Relaxed structures: Pnnm Zr2Se(010) on Fm-3m Al(111)

2 cells of Zr2Se(010) on 14 of Al(111), with [001] along [2-31]; the film is strained by +2.8% and +1.8% in the plane and −2.1% along its normal. The learned potential PET-MAD placed the film on the substrate, for up to three pairs of terminations. DFT then relaxed up to 6 Å on each side of the interface, with the rest of the substrate held and the rest of the film rigid, and the same atoms of each slab alone.

The interface (84 Al, 24 Se and 48 Zr atoms), relaxed in r2SCAN+rVV10:
156
Lattice="-1.4063 7.3076 0 -12.6571 -2.4359 0 0 0 43.2" pbc="T T F"
Al -11.252 -1.633 7.558
Al -12.659 0.803 7.558
Al -9.846 0.803 7.558
Al -7.033 0.803 7.558
Al -4.221 0.803 7.558
Al -1.408 0.803 7.558
Al -11.252 3.239 7.558
Al -8.44 3.239 7.558
Al -5.627 3.239 7.558
Al -2.814 3.239 7.558
Al -9.846 5.675 7.558
Al -7.033 5.675 7.558
Al -4.221 5.675 7.558
Al -1.408 5.675 7.558
Al -12.655 -0.816 9.877
Al -9.843 -0.816 9.877
Al -7.03 -0.816 9.877
Al -11.249 1.62 9.877
Al -8.436 1.62 9.877
Al -5.624 1.62 9.877
Al -2.811 1.62 9.877
Al -12.655 4.056 9.877
Al -9.843 4.056 9.877
Al -7.03 4.056 9.877
Al -4.217 4.056 9.877
Al -1.405 4.056 9.877
Al -5.624 6.492 9.877
Al -2.811 6.492 9.877
Al -11.251 0 12.173
Al -8.438 0 12.173
Al -5.625 0 12.173
Al -2.813 0 12.173
Al 0 0 12.173
Al -12.657 2.436 12.173
Al -9.844 2.436 12.173
Al -7.032 2.436 12.173
Al -4.219 2.436 12.173
Al -1.406 2.436 12.173
Al -11.251 4.872 12.173
Al -8.438 4.872 12.173
Al -5.625 4.872 12.173
Al -2.813 4.872 12.173
Al -11.251 -1.624 14.47
Al -8.438 -1.624 14.47
Al -12.657 0.812 14.47
Al -9.844 0.812 14.47
Al -7.032 0.812 14.47
Al -4.219 0.812 14.47
Al -1.406 0.812 14.47
Al -11.251 3.248 14.47
Al -8.438 3.248 14.47
Al -5.625 3.248 14.47
Al -2.813 3.248 14.47
Al -7.032 5.684 14.47
Al -4.219 5.684 14.47
Al -1.406 5.684 14.47
Al -4.25 -0.806 16.714
Al -8.436 1.645 16.727
Al -5.612 1.599 16.744
Al -2.788 1.631 16.701
Al -7.032 4.031 16.734
Al -4.151 4.094 16.655
Al -9.88 -0.801 16.808
Al -7.065 -0.829 16.762
Al -11.28 1.606 16.751
Al -9.86 4.042 16.786
Al -2.771 6.56 16.763
Al -12.663 4.075 16.91
Al -1.382 4.105 16.882
Al -12.707 -0.777 16.999
Al -5.475 4.813 18.785
Al -2.957 0.098 18.915
Al -8.442 0.215 18.948
Al -3.957 2.505 18.914
Al -2.81 5.061 18.986
Al -5.725 -0.374 19.13
Al -6.555 2.313 19.122
Al -10.248 2.378 19.066
Al -8.254 4.328 19.115
Al -11.019 5.04 19.14
Al -11.244 -0.112 19.263
Al -12.869 3.034 19.549
Al -0.37 0.302 19.57
Al -1.198 2.918 19.579
Zr -7.68 -1.334 21.173
Zr -8.381 2.151 21.159
Se -4.349 6.718 21.448
Se -3.619 3.198 21.465
Zr -5.158 1.005 21.602
Zr -6.029 4.565 21.554
Zr -11.065 -2.088 21.674
Zr -11.784 1.507 21.669
Zr -2.091 5.336 22.116
Zr -1.489 1.616 22.284
Se -9.54 0.099 22.498
Se -10.203 3.765 22.455
Se -6.076 -1.1 23.294
Se -6.8 2.518 23.299
Zr -3.359 -0.61 24.077
Zr -4.071 3.061 24.079
Se -1.212 3.605 24.232
Zr -11.53 -0.292 24.348
Se -0.5 -0.081 24.256
Zr -12.208 3.363 24.321
Zr -8.557 -1.61 24.465
Zr -9.273 2.059 24.464
Zr -6.02 0.783 25.287
Zr -6.717 4.439 25.267
Zr -2.094 1.529 25.949
Zr -2.801 5.179 25.944
Zr -11.578 -2.202 26.83
Zr -9.331 0.155 26.848
Zr -12.281 1.451 26.83
Zr -10.034 3.809 26.848
Se -6.951 -1.293 26.881
Se -7.654 2.361 26.881
Zr -4.103 -0.77 27.3
Zr -4.806 2.884 27.3
Se -1.389 -0.221 27.961
Se -2.092 3.433 27.961
Se -11.347 -0.266 28.843
Zr -6.556 0.66 28.771
Se -12.05 3.388 28.843
Zr -7.259 4.314 28.771
Zr -9.034 -1.704 29.435
Zr -9.737 1.95 29.435
Zr -3.06 1.343 29.546
Zr -3.764 4.997 29.546
Se -4.67 -0.871 30.137
Se -5.373 2.783 30.137
Zr -12.527 -2.392 30.209
Zr -13.23 1.262 30.209
Se -8.08 0.371 30.988
Se -8.783 4.025 30.988
Zr -10.802 -0.158 31.676
Zr -11.505 3.495 31.676
Se -1.039 1.719 32.037
Se -1.742 5.373 32.037
Zr -2.698 -0.493 32.17
Zr -5.645 0.835 32.174
Zr -3.401 3.161 32.17
Zr -6.348 4.488 32.174
Zr -8.15 -1.539 33.004
Zr -8.853 2.115 33.004
Zr -12.045 -2.296 33.657
Zr -12.748 1.358 33.657
Zr -4.802 -0.898 34.549
Zr -2.55 1.429 34.516
Zr -5.505 2.756 34.549
Zr -3.253 5.083 34.516
Se -7.23 0.532 34.634
Se -7.933 4.186 34.634
Zr -10.195 -0.041 34.812
Zr -10.898 3.613 34.812
Se -12.754 -0.535 35.651
Se -13.457 3.119 35.651

The strained slab of Pnnm Zr2Se(010) alone (24 Se and 48 Zr atoms), relaxed in r2SCAN+rVV10:
72
Lattice="-1.4063 7.3076 0 -12.6571 -2.4359 0 0 0 28" pbc="T T F"
Se -3.019 -0.526 6.689
Se -3.721 3.127 6.689
Zr -7.556 -1.396 6.912
Zr -8.259 2.257 6.912
Zr -5.298 0.93 7.387
Zr -6.001 4.583 7.387
Zr -11.489 -2.157 7.675
Zr -12.192 1.497 7.675
Se -9.734 0.079 7.839
Se -10.437 3.733 7.838
Zr -1.756 1.611 8.014
Zr -2.459 5.265 8.014
Se -6.089 -1.117 9.001
Se -6.793 2.537 9.002
Zr -3.384 -0.596 9.557
Zr -4.087 3.058 9.557
Se -0.564 -0.055 9.898
Se -1.267 3.599 9.898
Zr -8.595 -1.593 9.992
Zr -11.577 -0.281 10.015
Zr -9.299 2.061 9.992
Zr -12.28 3.372 10.015
Zr -6.04 0.787 10.944
Zr -6.743 4.44 10.944
Zr -2.149 1.536 11.574
Zr -2.852 5.189 11.575
Zr -11.604 -2.191 12.45
Zr -12.307 1.463 12.45
Se -6.978 -1.282 12.501
Zr -9.357 0.166 12.468
Se -7.681 2.372 12.501
Zr -10.061 3.82 12.468
Zr -4.13 -0.758 12.92
Zr -4.833 2.896 12.92
Se -1.415 -0.21 13.58
Se -2.119 3.444 13.58
Zr -6.583 0.672 14.391
Zr -7.286 4.326 14.391
Se -11.374 -0.254 14.463
Se -12.077 3.399 14.463
Zr -9.061 -1.692 15.055
Zr -9.764 1.962 15.055
Zr -3.087 1.355 15.166
Zr -3.79 5.009 15.166
Zr -12.554 -2.38 15.829
Se -4.697 -0.859 15.757
Zr -13.257 1.274 15.829
Se -5.4 2.795 15.757
Se -8.107 0.383 16.608
Se -8.81 4.037 16.608
Zr -10.829 -0.147 17.296
Zr -11.532 3.507 17.296
Se -1.065 1.731 17.657
Se -1.768 5.385 17.657
Zr -2.725 -0.481 17.79
Zr -5.672 0.846 17.794
Zr -3.428 3.173 17.79
Zr -6.375 4.5 17.794
Zr -8.177 -1.527 18.624
Zr -8.88 2.127 18.624
Zr -12.071 -2.284 19.277
Zr -12.775 1.37 19.277
Zr -2.576 1.441 20.136
Zr -3.28 5.095 20.136
Zr -4.829 -0.886 20.169
Zr -5.532 2.767 20.169
Se -7.257 0.544 20.254
Se -7.96 4.198 20.254
Zr -10.222 -0.029 20.431
Zr -10.925 3.625 20.431
Se -12.781 -0.523 21.271
Se -13.484 3.131 21.271

The interface (84 Al, 24 Se and 48 Zr atoms), relaxed in r2SCAN+rVV10:
156
Lattice="-1.4063 7.3076 0 -12.6571 -2.4359 0 0 0 40.96" pbc="T T F"
Al -11.252 -1.633 6.535
Al -12.659 0.803 6.535
Al -9.846 0.803 6.535
Al -7.033 0.803 6.535
Al -4.221 0.803 6.535
Al -1.408 0.803 6.535
Al -11.252 3.239 6.535
Al -8.44 3.239 6.535
Al -5.627 3.239 6.535
Al -2.814 3.239 6.535
Al -9.846 5.675 6.535
Al -7.033 5.675 6.535
Al -4.221 5.675 6.535
Al -1.408 5.675 6.535
Al -12.655 -0.816 8.853
Al -9.843 -0.816 8.853
Al -7.03 -0.816 8.853
Al -11.249 1.62 8.853
Al -8.436 1.62 8.853
Al -5.624 1.62 8.853
Al -2.811 1.62 8.853
Al -12.655 4.056 8.853
Al -9.843 4.056 8.853
Al -7.03 4.056 8.853
Al -4.217 4.056 8.853
Al -1.405 4.056 8.853
Al -5.624 6.492 8.853
Al -2.811 6.492 8.853
Al -11.251 0 11.15
Al -8.438 0 11.15
Al -5.625 0 11.15
Al -2.813 0 11.15
Al 0 0 11.15
Al -12.657 2.436 11.15
Al -9.844 2.436 11.15
Al -7.032 2.436 11.15
Al -4.219 2.436 11.15
Al -1.406 2.436 11.15
Al -11.251 4.872 11.15
Al -8.438 4.872 11.15
Al -5.625 4.872 11.15
Al -2.813 4.872 11.15
Al -11.251 -1.624 13.446
Al -8.438 -1.624 13.446
Al -12.657 0.812 13.446
Al -9.844 0.812 13.446
Al -7.032 0.812 13.446
Al -4.219 0.812 13.446
Al -1.406 0.812 13.446
Al -11.251 3.248 13.446
Al -8.438 3.248 13.446
Al -5.625 3.248 13.446
Al -2.813 3.248 13.446
Al -7.032 5.684 13.446
Al -4.219 5.684 13.446
Al -1.406 5.684 13.446
Al -12.607 -0.792 15.736
Al -4.249 -0.813 15.733
Al -8.451 1.625 15.724
Al -5.654 1.607 15.692
Al -2.785 1.643 15.69
Al -4.221 4.096 15.676
Al -1.353 4.08 15.708
Al -2.794 6.524 15.705
Al -9.868 -0.8 15.82
Al -7.04 -0.805 15.789
Al -12.609 4.054 15.819
Al -9.835 4.11 15.768
Al -7.04 4.061 15.77
Al -11.254 1.631 15.865
Al -4.173 2.471 17.821
Al -2.722 4.922 17.837
Al -12.657 -2.35 17.934
Al -2.887 0.009 17.919
Al -8.486 0.011 18.032
Al -7.037 2.433 18.004
Al -9.793 2.528 17.962
Al -1.285 2.51 17.953
Al -5.614 4.767 18.033
Al -5.652 0.067 18.115
Al -8.418 4.902 18.194
Al -11.261 0.135 18.386
Al -12.61 2.568 18.41
Al -11.307 4.954 18.356
Se -2.72 2.784 20.159
Se -3.346 6.43 20.181
Zr -5.321 2.046 20.408
Zr -6.069 6.095 20.536
Zr -10.504 3.16 20.666
Zr -13.386 4.48 20.746
Zr -9.723 -0.48 20.759
Zr -12.773 0.818 20.854
Se -8.101 1.755 21.051
Se -8.76 5.359 21.064
Zr -2.608 0.912 22.061
Zr -3.361 4.542 22.055
Zr -6.464 0.154 22.615
Zr -7.105 3.81 22.613
Zr -11.896 -0.9 23.341
Zr -12.611 2.776 23.339
Zr -9.694 1.438 23.411
Zr -10.386 5.065 23.408
Se -1.586 2.997 23.57
Se -2.304 6.641 23.571
Zr -4.507 2.428 23.964
Zr -5.215 6.083 23.96
Se -7.247 1.905 24.58
Se -7.944 5.538 24.582
Zr -2.075 1.002 25.381
Zr -2.778 4.656 25.381
Se -9.939 -0.504 25.451
Se -10.642 3.15 25.451
Zr -12.251 0.934 26.04
Zr -12.954 4.588 26.04
Zr -5.573 0.323 26.161
Zr -6.277 3.976 26.161
Se -3.961 2.537 26.747
Se -4.664 6.191 26.747
Zr -8.758 1.616 26.814
Zr -9.462 5.27 26.814
Se -0.562 1.282 27.629
Se -1.265 4.935 27.629
Zr -10.5 -0.61 28.287
Zr -11.203 3.044 28.287
Se -7.657 -0.081 28.703
Zr -5.977 2.119 28.743
Se -8.36 3.572 28.703
Zr -6.681 5.773 28.743
Zr -3.028 0.817 28.765
Zr -3.731 4.471 28.765
Zr -13.131 0.742 29.617
Zr -13.834 4.396 29.617
Zr -9.322 1.496 30.268
Zr -10.025 5.15 30.268
Zr -6.013 0.221 31.205
Zr -3.746 2.561 31.16
Zr -6.717 3.875 31.205
Zr -4.449 6.214 31.16
Se -1.392 1.117 31.313
Se -2.096 4.771 31.313
Zr -11.216 -0.771 31.623
Zr -11.919 2.883 31.623
Se -8.499 -0.241 32.204
Se -9.202 3.413 32.204
Zr -0.92 3.101 33.18
Zr -1.623 6.755 33.18
Se -5.617 2.2 33.347
Se -6.32 5.854 33.347
Zr -3.216 0.761 33.459
Zr -3.919 4.415 33.459
Zr -10.063 1.351 33.778
Zr -10.766 5.005 33.778
Zr -7.069 0.027 34.325
Zr -7.772 3.68 34.325
Se -11.615 -0.846 34.481
Se -12.318 2.808 34.481

The strained slab of Pnnm Zr2Se(010) alone (24 Se and 48 Zr atoms), relaxed in r2SCAN+rVV10:
72
Lattice="-1.4063 7.3076 0 -12.6571 -2.4359 0 0 0 28" pbc="T T F"
Se -2.658 2.849 6.695
Se -3.358 6.485 6.694
Zr -5.164 2.226 7.554
Zr -5.915 6.134 7.552
Se -8.107 1.796 7.692
Se -8.806 5.439 7.691
Zr -9.866 -0.442 7.788
Zr -10.573 3.212 7.801
Zr -12.833 0.857 7.873
Zr -13.545 4.557 7.873
Zr -2.616 0.953 8.672
Zr -3.408 4.59 8.681
Zr -6.57 0.191 9.367
Zr -7.186 3.861 9.354
Zr -12.016 -0.857 10.236
Zr -9.751 1.476 10.214
Zr -12.71 2.798 10.221
Zr -10.454 5.13 10.214
Se -1.728 3.028 10.294
Se -2.428 6.664 10.293
Zr -4.574 2.46 10.694
Zr -5.281 6.133 10.694
Se -7.287 1.958 11.36
Se -7.986 5.589 11.36
Se -9.983 -0.457 12.241
Zr -2.119 1.05 12.171
Se -10.687 3.197 12.241
Zr -2.823 4.703 12.171
Zr -12.295 0.981 12.83
Zr -12.998 4.635 12.83
Zr -5.618 0.37 12.95
Zr -6.321 4.023 12.95
Se -4.005 2.584 13.537
Se -4.708 6.238 13.537
Zr -8.803 1.663 13.603
Zr -9.506 5.317 13.603
Se -0.606 1.329 14.419
Se -1.309 4.982 14.419
Zr -10.544 -0.563 15.077
Zr -11.247 3.091 15.077
Se -7.701 -0.034 15.493
Zr -6.022 2.166 15.533
Se -8.405 3.619 15.493
Zr -6.725 5.82 15.533
Zr -3.072 0.864 15.555
Zr -3.775 4.518 15.555
Zr -13.176 0.789 16.407
Zr -13.879 4.443 16.407
Zr -9.366 1.543 17.058
Zr -10.069 5.197 17.058
Zr -6.058 0.268 17.995
Zr -3.79 2.608 17.95
Zr -6.761 3.922 17.995
Zr -4.494 6.262 17.95
Se -1.437 1.164 18.103
Se -2.14 4.818 18.103
Zr -11.26 -0.724 18.413
Zr -11.963 2.93 18.413
Se -8.543 -0.194 18.993
Se -9.246 3.46 18.993
Zr -0.964 3.149 19.97
Zr -1.667 6.802 19.97
Se -5.662 2.247 20.137
Se -6.365 5.901 20.137
Zr -3.261 0.808 20.248
Zr -3.964 4.462 20.248
Zr -10.108 1.398 20.567
Zr -10.811 5.052 20.567
Zr -7.113 0.074 21.115
Zr -7.817 3.728 21.115
Se -11.659 -0.799 21.271
Se -12.363 2.855 21.271
